Relaxed surfaces of HfBeGa2 (P4/mmm)

Miller indices refer to the conventional cell with roughly a = 3.9 Å, c = 3.9 Å. A slab's termination, or an adsorbate's site, needn't be the most stable one. Unless it was free, the lattice is the bulk crystal's, which may come from another functional.

A (111) slab (7 Be, 14 Ga and 7 Hf atoms), relaxed in r2SCAN:
28
Lattice="5.4965 0 0 2.7483 4.806 0 0 0 28.5275" pbc="T T F"
Ga 1.343 0.733 7.216
Ga 4.154 0.733 7.216
Be 2.748 3.314 7.483
Hf 5.497 3.146 7.64
Hf 2.748 1.683 9.727
Ga 4.096 4.116 9.712
Ga 6.897 4.116 9.712
Be 5.497 1.61 9.785
Be 2.748 0.097 12.02
Hf 5.497 0.083 12.019
Ga 4.127 2.495 11.989
Ga 6.866 2.495 11.989
Ga 1.374 0.923 14.264
Ga 4.122 0.923 14.264
Be 2.748 3.326 14.264
Hf 5.497 3.326 14.264
Be 5.497 1.748 16.507
Hf 2.748 1.762 16.509
Ga 4.127 4.157 16.538
Ga 6.866 4.157 16.538
Be 2.748 0.235 18.742
Hf 5.497 0.162 18.801
Ga 4.096 2.535 18.815
Ga 6.897 2.535 18.815
Hf 5.497 3.506 20.888
Be 2.748 3.338 21.044
Ga 1.406 1.113 21.311
Ga 4.091 1.113 21.311

A (100) slab (8 Be, 16 Ga and 8 Hf atoms), relaxed in r2SCAN with the first 16 atoms held:
32
Lattice="5.5363 0 0 0.0792 5.5357 0 0 0 28.6032" pbc="T T F"
Hf 0 0 11.387
Ga 2.768 0 11.387
Ga 0.04 2.768 11.387
Hf 2.808 2.768 11.387
Ga 1.404 1.384 13.33
Be 4.172 1.384 13.33
Be 1.443 4.152 13.33
Ga 4.212 4.152 13.33
Hf 0 0 15.273
Ga 2.768 0 15.273
Ga 0.04 2.768 15.273
Hf 2.808 2.768 15.273
Ga 1.404 1.384 17.217
Be 4.172 1.384 17.217
Be 1.443 4.152 17.217
Ga 4.212 4.152 17.217
Ga 2.768 0 7.415
Ga 0.04 2.768 7.391
Hf 0 0 7.574
Hf 2.808 2.768 7.574
Ga 1.4 1.387 9.422
Be 4.168 1.38 9.433
Ga 4.215 4.148 9.422
Be 1.447 4.156 9.433
Ga 2.768 0 18.94
Hf 0 0 19.16
Hf 2.808 2.768 19.16
Ga 0.04 2.768 19.826
Be 4.036 1.25 20.913
Be 1.579 4.285 20.913
Ga 1.716 1.067 21.178
Ga 3.899 4.469 21.178

A (101) slab (12 Be, 24 Ga and 12 Hf atoms), relaxed in r2SCAN:
48
Lattice="5.5363 0 0 0 7.7733 0 0 0 31.6072" pbc="T T F"
Ga 1.812 5.83 7.652
Be 4.022 5.83 7.923
Ga 0.072 4.254 8.516
Ga 0.072 7.406 8.516
Hf 2.849 0.27 9.02
Hf 2.849 3.616 9.02
Ga 5.283 1.943 9.314
Be 1.45 5.83 10.222
Ga 4.108 5.83 10.365
Be 1.682 1.943 10.611
Hf 0.118 0.044 11.58
Hf 0.118 3.843 11.58
Ga 2.938 0.231 11.692
Ga 2.938 3.655 11.692
Ga 1.671 5.83 12.811
Be 4.297 5.83 13.015
Be 4.28 1.943 13.075
Ga 1.333 1.943 13.2
Hf 2.888 3.899 14.434
Ga 0.123 4.097 14.386
Ga 0.123 7.563 14.386
Hf 2.888 7.761 14.434
Ga 4.429 1.943 15.654
Be 1.529 1.943 15.808
Be 1.517 5.83 15.799
Ga 4.152 5.83 15.953
Hf 0.157 0.012 17.173
Ga 2.922 0.21 17.221
Ga 2.922 3.677 17.221
Hf 0.157 3.874 17.173
Ga 1.713 5.83 18.407
Be 4.302 5.83 18.533
Be 4.285 1.943 18.593
Ga 1.375 1.943 18.796
Ga 0.107 4.118 19.915
Ga 0.107 7.542 19.915
Hf 2.927 3.93 20.027
Hf 2.927 7.73 20.027
Be 1.363 5.83 20.996
Ga 4.474 1.943 21.242
Be 1.596 1.943 21.385
Ga 3.299 5.83 22.293
Hf 0.197 4.157 22.587
Hf 0.197 7.503 22.587
Ga 2.973 0.367 23.091
Ga 2.973 3.52 23.091
Be 4.56 1.943 23.684
Ga 1.233 1.943 23.955

A (212) slab (16 Be, 32 Ga and 16 Hf atoms), relaxed in r2SCAN:
64
Lattice="5.5363 0 0 0.0792 16.5027 0 0 0 25.43" pbc="T T F"
Ga 2.89 9.927 7.559
Ga 0.034 1.352 7.757
Hf 2.676 0.817 8.341
Hf 5.537 9.193 8.262
Ga 3.269 7.553 8.523
Ga 4.06 3.197 8.667
Ga 1.286 11.568 8.693
Be 1.376 3.172 8.789
Be 4.254 11.542 8.805
Ga 2.542 5.212 8.944
Ga 5.341 13.654 8.887
Be 0.566 15.81 9.002
Hf 5.335 5.548 9.504
Hf 2.582 13.879 9.54
Ga 1.347 7.821 10.189
Ga 4.185 16.061 10.242
Be 4.544 7.963 10.419
Be 1.878 16.224 10.531
Hf 2.9 10.065 10.665
Hf 0.109 1.765 10.75
Ga 2.894 1.931 10.824
Ga 0.147 10.192 10.79
Ga 1.465 4.131 11.321
Ga 4.297 12.417 11.28
Be 4.19 4.032 11.397
Be 1.48 12.306 11.418
Hf 2.946 6.388 11.936
Hf 0.248 14.664 11.965
Ga 0.163 6.425 12.12
Ga 2.999 14.669 12.183
Be 1.516 8.749 12.676
Ga 4.271 8.743 12.666
Ga 1.503 0.489 12.764
Be 4.258 0.483 12.754
Ga 2.855 11.066 13.247
Ga 0.074 2.807 13.31
Hf 2.828 2.844 13.494
Hf 0.069 11.071 13.465
Be 1.584 5.2 14.033
Be 4.373 13.429 14.012
Ga 4.309 5.101 14.109
Ga 1.556 13.318 14.15
Ga 2.88 7.302 14.606
Ga 0.17 15.543 14.64
Hf 0.128 7.468 14.68
Hf 2.954 15.67 14.765
Be 3.976 9.511 14.899
Be 1.23 1.269 15.011
Ga 4.427 1.411 15.241
Ga 1.668 9.674 15.188
Hf 0.439 3.684 15.926
Hf 3.271 11.856 15.89
Be 5.287 9.925 16.428
Ga 3.232 4.02 16.486
Ga 0.512 12.081 16.543
Be 4.398 6.06 16.641
Be 1.6 14.193 16.625
Ga 4.567 14.167 16.737
Ga 1.714 6.035 16.763
Ga 2.505 1.679 16.907
Hf 3.098 8.415 17.089
Hf 0.237 0.04 17.168
Ga 0.203 7.88 17.673
Ga 2.963 15.808 17.871

A (211) slab (14 Be, 28 Ga and 14 Hf atoms), relaxed in r2SCAN:
56
Lattice="5.5363 0 0 -0.1584 13.5278 0 0 0 26.1332" pbc="T T F"
Ga 5.286 11.512 7.458
Hf 2.527 11.21 7.716
Ga 1.333 0.072 8.097
Be 4.007 13.479 8.304
Ga 1.031 6.446 8.436
Ga 2.746 8.629 8.547
Be 4.271 6.799 8.595
Ga 2.741 2.359 8.883
Hf -0.021 9.055 9.016
Hf 5.489 2.22 9.211
Ga 4.203 4.585 9.575
Be 1.398 4.434 9.788
Ga 3.984 11.143 9.936
Be 1.193 11.306 9.945
Ga -0.116 13.426 10.619
Hf 2.715 6.723 10.686
Hf 2.651 13.489 10.678
Ga -0.045 6.852 10.805
Ga 1.462 2.217 11.424
Ga 1.422 9.044 11.386
Be 4.146 2.199 11.501
Be 4.089 8.976 11.459
Ga 2.776 4.457 12.2
Hf 0.002 4.446 12.257
Hf -0.09 11.207 12.295
Ga 2.674 11.261 12.318
Be 1.364 6.716 13.067
Ga 4.132 6.716 13.067
Be 1.285 13.48 13.067
Ga 4.053 13.48 13.067
Ga 0.055 2.171 13.815
Hf 2.819 2.225 13.839
Ga -0.048 8.975 13.933
Hf 2.726 8.986 13.876
Be 4.119 11.233 14.633
Ga 1.306 4.388 14.747
Be 4.176 4.456 14.674
Ga 1.267 11.215 14.709
Ga 2.774 6.58 15.329
Hf 0.014 6.709 15.447
Ga 2.845 0.006 15.514
Hf -0.081 13.471 15.455
Be 1.535 2.126 16.188
Ga 4.28 2.289 16.197
Be 1.331 8.998 16.345
Ga 4.062 8.847 16.558
Hf 2.775 11.212 16.923
Hf 2.749 4.377 17.117
Ga -0.012 11.073 17.251
Be 3.993 6.633 17.538
Ga -0.017 4.803 17.586
Ga 1.698 6.986 17.697
Be 4.099 13.481 17.829
Ga 1.396 13.36 18.036
Hf 0.202 2.222 18.418
Ga 2.979 1.92 18.675
